Relaxed surfaces of Hf2ZrO (Cc)

Miller indices refer to the conventional cell with roughly a = 9.7 Å, b = 5.6 Å, c = 6.1 Å, beta = 122.3°. A slab's termination, or an adsorbate's site, needn't be the most stable one. Unless it was free, the lattice is the bulk crystal's, which may come from another functional.

A (021) slab (12 Hf, 6 O and 6 Zr atoms), relaxed in RPBE with the first 15 atoms held:
24
Lattice="6.137 0 0 -2.5877 9.4465 0 0 0 21.427" pbc="T T F"
O 1.343 7.032 6.25
Hf 4.205 2.779 6.368
Hf 3.28 5.957 6.393
Zr 2.439 9.115 6.391
Zr 1.056 1.959 6.693
Hf 0.189 5.193 6.738
Hf -0.655 8.214 6.789
O 4.408 4.583 7.7
Zr 2.448 4.007 8.744
Hf 1.571 7.204 8.737
Hf 3.286 0.873 8.779
O 1.329 2.018 8.97
Hf -0.619 3.183 9.139
Hf 0.212 0.056 9.177
Zr -1.494 6.307 9.174
O 1.794 8.914 10.198
Hf 1.557 2.178 11.233
Zr -0.144 8.344 11.17
Hf 0.631 5.248 11.366
Zr 4.619 1.303 11.502
Hf 2.906 7.543 11.492
Hf 3.616 4.503 11.628
O -1.316 6.429 11.672
O 1.817 3.867 12.433

A (021) slab (12 Hf, 6 O and 6 Zr atoms), relaxed in RPBE with the first 9 atoms held:
24
Lattice="6.137 0 0 -2.5877 9.4465 0 0 0 21.427" pbc="T T F"
O 1.821 3.87 6.494
Hf 3.621 4.506 7.299
O -1.308 6.433 7.257
Zr 4.625 1.305 7.423
Hf 2.914 7.548 7.436
Hf 0.637 5.252 7.562
Hf 1.562 2.18 7.694
Zr -0.133 8.348 7.764
O 1.815 8.927 8.737
Hf -0.627 3.199 9.712
Hf 0.207 0.062 9.755
Zr -1.469 6.33 9.75
O 1.335 2.015 9.956
Hf 3.31 0.874 10.187
Zr 2.458 4.014 10.194
Hf 1.56 7.181 10.185
O 4.42 4.592 11.215
Zr 1.051 1.969 12.219
Hf 0.193 5.188 12.181
Hf -0.644 8.214 12.155
Hf 4.222 2.787 12.542
Hf 3.287 5.962 12.53
Zr 2.451 9.104 12.546
O 1.347 7.028 12.684

A (021) slab with H added as an adsorbate (1 H, 12 Hf, 6 O and 6 Zr atoms), relaxed in RPBE with the first 9 atoms held:
25
Lattice="6.137 0 0 -2.5877 9.4465 0 0 0 21.427" pbc="T T F"
O 1.821 3.87 6.494
Hf 3.621 4.506 7.299
O -1.308 6.433 7.257
Zr 4.625 1.305 7.423
Hf 2.914 7.548 7.436
Hf 0.637 5.252 7.562
Hf 1.562 2.18 7.694
Zr -0.133 8.348 7.764
O 1.815 8.927 8.737
Hf -0.633 3.202 9.686
Zr -1.464 6.322 9.743
Hf 0.201 0.065 9.765
O 1.333 2.018 9.952
Hf 3.306 0.886 10.187
Zr 2.438 4.034 10.175
Hf 1.559 7.187 10.186
O 4.4 4.586 11.215
Hf -0.672 8.22 12.141
Zr 1.05 1.968 12.192
Hf 0.189 5.197 12.167
Hf 4.197 2.819 12.518
Hf 3.288 5.973 12.534
Zr 2.407 9.096 12.594
O 1.352 7.051 12.664
H 5.508 1.495 13.475

A (021) slab with H added as an adsorbate (1 H, 12 Hf, 6 O and 6 Zr atoms), relaxed in RPBE with the first 9 atoms held:
25
Lattice="6.137 0 0 -2.5877 9.4465 0 0 0 21.427" pbc="T T F"
O 1.821 3.87 6.494
Hf 3.621 4.506 7.299
O -1.308 6.433 7.257
Zr 4.625 1.305 7.423
Hf 2.914 7.548 7.436
Hf 0.637 5.252 7.562
Hf 1.562 2.18 7.694
Zr -0.133 8.348 7.764
O 1.815 8.927 8.737
Hf -0.617 3.188 9.711
Hf 0.209 0.058 9.752
Zr -1.474 6.34 9.767
O 1.339 2.018 9.942
Hf 3.307 0.863 10.185
Zr 2.46 4.009 10.208
Hf 1.554 7.18 10.178
O 4.433 4.583 11.185
Hf -0.643 8.231 12.147
Zr 1.056 1.944 12.21
Hf 0.179 5.183 12.192
Hf 4.227 2.791 12.545
Hf 3.262 5.936 12.555
Zr 2.462 9.086 12.555
O 1.358 7.018 12.68
H 4.566 4.639 13.591

A (021) slab with OH added as an adsorbate (1 H, 12 Hf, 7 O and 6 Zr atoms), relaxed in RPBE with the first 9 atoms held:
26
Lattice="6.137 0 0 -2.5877 9.4465 0 0 0 21.427" pbc="T T F"
O 1.821 3.87 6.494
Hf 3.621 4.506 7.299
O -1.308 6.433 7.257
Zr 4.625 1.305 7.423
Hf 2.914 7.548 7.436
Hf 0.637 5.252 7.562
Hf 1.562 2.18 7.694
Zr -0.133 8.348 7.764
O 1.815 8.927 8.737
Hf -0.641 3.199 9.693
Zr -1.471 6.323 9.735
Hf 0.206 0.068 9.775
O 1.337 2.02 9.943
Hf 3.314 0.881 10.212
Zr 2.435 4.033 10.161
Hf 1.564 7.188 10.178
O 4.39 4.59 11.196
Hf 0.183 5.194 12.146
Hf -0.691 8.196 12.101
Zr 1.058 1.984 12.166
Hf 4.157 2.857 12.54
Hf 3.277 5.961 12.531
O 1.337 7.037 12.647
Zr 2.351 9.057 12.616
O 5.384 1.501 13.727
H 5.579 1.622 14.672

A (021) slab with OH added as an adsorbate (1 H, 12 Hf, 7 O and 6 Zr atoms), relaxed in RPBE with the first 15 atoms held:
26
Lattice="6.137 0 0 -2.5877 9.4465 0 0 0 21.427" pbc="T T F"
O 1.343 7.032 6.25
Hf 4.205 2.779 6.368
Hf 3.28 5.957 6.393
Zr 2.439 9.115 6.391
Zr 1.056 1.959 6.693
Hf 0.189 5.193 6.738
Hf -0.655 8.214 6.789
O 4.408 4.583 7.7
Zr 2.448 4.007 8.744
Hf 1.571 7.204 8.737
Hf 3.286 0.873 8.779
O 1.329 2.018 8.97
Hf -0.619 3.183 9.139
Hf 0.212 0.056 9.177
Zr -1.494 6.307 9.174
O 1.813 8.922 10.218
Hf 1.506 2.147 11.185
Zr -0.14 8.339 11.166
Hf 0.767 5.244 11.341
Hf 2.906 7.516 11.5
Zr 4.641 1.265 11.626
Hf 3.741 4.437 11.635
O -1.305 6.373 11.652
O 1.778 3.762 12.411
O 4.299 2.829 13.074
H 3.655 2.671 13.789

A (021) slab with H added as an adsorbate (1 H, 12 Hf, 6 O and 6 Zr atoms), relaxed in r2SCAN with the first 9 atoms held:
25
Lattice="6.062 0 0 -2.5537 9.3404 0 0 0 21.363" pbc="T T F"
O 1.793 3.827 6.491
Hf 3.569 4.457 7.268
O -1.301 6.354 7.267
Zr 4.559 1.294 7.399
Hf 2.873 7.462 7.424
Hf 0.626 5.192 7.538
Hf 1.536 2.156 7.677
Zr -0.133 8.254 7.734
O 1.796 8.824 8.712
Hf 0.191 0.074 9.726
Hf -0.617 3.161 9.658
Zr -1.439 6.242 9.694
O 1.315 1.994 9.913
Hf 3.26 0.877 10.132
Zr 2.413 3.99 10.127
Hf 1.546 7.121 10.157
O 4.355 4.539 11.157
Zr 1.055 1.946 12.138
Hf 0.187 5.146 12.107
Hf -0.662 8.122 12.084
Hf 4.158 2.802 12.452
Hf 3.257 5.904 12.467
Zr 2.383 8.998 12.541
O 1.334 6.978 12.561
H 5.44 1.493 13.4

A (021) slab with H added as an adsorbate (1 H, 12 Hf, 6 O and 6 Zr atoms), relaxed in r2SCAN with the first 9 atoms held:
25
Lattice="6.062 0 0 -2.5537 9.3404 0 0 0 21.363" pbc="T T F"
O 1.793 3.827 6.491
Hf 3.569 4.457 7.268
O -1.301 6.354 7.267
Zr 4.559 1.294 7.399
Hf 2.873 7.462 7.424
Hf 0.626 5.192 7.538
Hf 1.536 2.156 7.677
Zr -0.133 8.254 7.734
O 1.796 8.824 8.712
Hf 0.198 0.068 9.712
Hf -0.604 3.149 9.683
Zr -1.449 6.26 9.712
O 1.32 1.994 9.903
Hf 3.261 0.86 10.133
Hf 1.54 7.119 10.149
Zr 2.432 3.968 10.156
O 4.381 4.537 11.131
Hf 0.177 5.13 12.129
Hf -0.632 8.129 12.09
Zr 1.051 1.924 12.157
Hf 4.185 2.772 12.477
Hf 3.232 5.877 12.484
Zr 2.439 8.994 12.509
O 1.341 6.951 12.572
H 4.532 4.601 13.506
